Relaxed structures: Y4Te3S4

In Y4Te3S4, every Y atom was replaced by Sc or Lu. Each began in the structure of Y4Te3S4, and the atoms and the lattice relaxed within its symmetry.

Y4Te3S4 (C2/m), relaxed in HSE06 (VASP):
{"group": "C2/m", "cell": {"a": 6.723, "b": 13.829, "c": 6.713, "beta": 103.11}, "sites": [["S", "4g", 0, 0.2819, 0], ["S", "4h", 0, 0.2127, 0.5], ["Te", "2a", 0, 0, 0], ["Te", "4i", 0.1315, 0.5, 0.3668], ["Y", "8j", 0.2404, 0.3389, 0.7447]]}

Y4Te3S4 (C2/m), relaxed in PBEsol (GPAW):
{"group": "C2/m", "cell": {"a": 6.649, "b": 13.635, "c": 6.629, "beta": 103.22}, "sites": [["S", "4g", 0, 0.2828, 0], ["S", "4h", 0, 0.21, 0.5], ["Te", "2a", 0, 0, 0], ["Te", "4i", 0.1341, 0.5, 0.3644], ["Y", "8j", 0.2382, 0.3394, 0.7432]]}

Sc4Te3S4 (C2/m), relaxed in PBEsol (GPAW):
{"group": "C2/m", "cell": {"a": 6.301, "b": 13.015, "c": 6.285, "beta": 104.38}, "sites": [["S", "4g", 0, 0.2844, 0], ["S", "4h", 0, 0.2081, 0.5], ["Sc", "8j", 0.2346, 0.3387, 0.7405], ["Te", "2a", 0, 0, 0], ["Te", "4i", 0.1384, 0.5, 0.3578]]}

Sc4Te3S4 (C2/m), relaxed in r2SCAN (VASP):
{"group": "C2/m", "cell": {"a": 6.401, "b": 13.248, "c": 6.397, "beta": 104.3}, "sites": [["S", "4g", 0, 0.2831, 0], ["S", "4h", 0, 0.2113, 0.5], ["Sc", "8j", 0.2371, 0.3379, 0.7427], ["Te", "2a", 0, 0, 0], ["Te", "4i", 0.1355, 0.5, 0.3602]]}

Lu4Te3S4 (C2/m), relaxed in PBEsol (GPAW):
{"group": "C2/m", "cell": {"a": 6.52, "b": 13.424, "c": 6.503, "beta": 103.89}, "sites": [["Lu", "8j", 0.2367, 0.3393, 0.7422], ["S", "4g", 0, 0.2839, 0], ["S", "4h", 0, 0.2087, 0.5], ["Te", "2a", 0, 0, 0], ["Te", "4i", 0.1356, 0.5, 0.3616]]}

Sc4Te3S4 (C2/m), held on the lattice of Y4Te3S4, relaxed in HSE06 (VASP):
{"group": "C2/m", "cell": {"a": 6.724, "b": 13.829, "c": 6.713, "beta": 103.1}, "sites": [["S", "4g", 0, 0.2752, 0], ["S", "4h", 0, 0.2198, 0.5], ["Sc", "8j", 0.2402, 0.3335, 0.7508], ["Te", "2a", 0, 0, 0], ["Te", "4i", 0.0893, 0.5, 0.3342]]}

Sc4Te3S4 (C2/m), held on the lattice of Y4Te3S4, relaxed in PBEsol (GPAW):
{"group": "C2/m", "cell": {"a": 6.649, "b": 13.635, "c": 6.629, "beta": 103.22}, "sites": [["S", "4g", 0, 0.277, 0], ["S", "4h", 0, 0.2182, 0.5], ["Sc", "8j", 0.2381, 0.3348, 0.7456], ["Te", "2a", 0, 0, 0], ["Te", "4i", 0.1231, 0.5, 0.357]]}

Sc4Te3S4 (C2/m), held on the lattice of Y4Te3S4, relaxed in r2SCAN (VASP):
{"group": "C2/m", "cell": {"a": 6.744, "b": 13.876, "c": 6.735, "beta": 103.14}, "sites": [["S", "4g", 0, 0.2756, 0], ["S", "4h", 0, 0.2195, 0.5], ["Sc", "8j", 0.2396, 0.3335, 0.7496], ["Te", "2a", 0, 0, 0], ["Te", "4i", 0.0976, 0.5, 0.3396]]}
